Relaxed surfaces of Hf2ZnN (Cmcm)

Miller indices refer to the conventional cell with roughly a = 3.2 Å, b = 17.1 Å, c = 4.4 Å. A slab's termination, or an adsorbate's site, needn't be the most stable one. Unless it was free, the lattice is the bulk crystal's, which may come from another functional.

A (010) slab with O added as an adsorbate (8 Hf, 4 N, 1 O and 4 Zn atoms), relaxed in RPBE with the first 8 atoms held:
17
Lattice="3.2575 4.4429 0 -3.2575 4.4429 0 0 0 22.2609" pbc="T T F"
Zn 0 1.111 6.259
Zn 0 5.554 6.259
Hf -1.629 3.332 7.428
Hf 1.629 3.332 7.428
N 0 3.332 8.997
N 0 7.775 8.997
Hf 0 1.111 9.163
Hf 0 5.554 9.163
Hf -1.629 3.322 10.55
Hf 1.629 3.343 10.55
N -1.629 5.554 10.786
N 1.629 5.554 10.791
Hf 0.052 1.111 12.407
Hf -0.052 5.554 12.407
Zn -1.629 3.182 13.549
Zn 1.629 3.482 13.549
O -1.629 5.554 13.733

A (010) slab (8 Hf, 4 N and 4 Zn atoms), relaxed in RPBE with the first 8 atoms held:
16
Lattice="3.2575 4.4429 0 -3.2575 4.4429 0 0 0 22.2609" pbc="T T F"
Zn 0 1.111 6.259
Zn 0 5.554 6.259
Hf -1.629 3.332 7.428
Hf 1.629 3.332 7.428
N 0 3.332 8.997
N 0 7.775 8.997
Hf 0 1.111 9.163
Hf 0 5.554 9.163
Hf -1.629 3.332 10.592
Hf 1.629 3.332 10.592
N -1.629 5.554 10.764
N 1.629 5.554 10.764
Hf 0.001 1.111 12.327
Hf -0.001 5.554 12.327
Zn -1.629 3.333 13.495
Zn 1.629 3.332 13.495
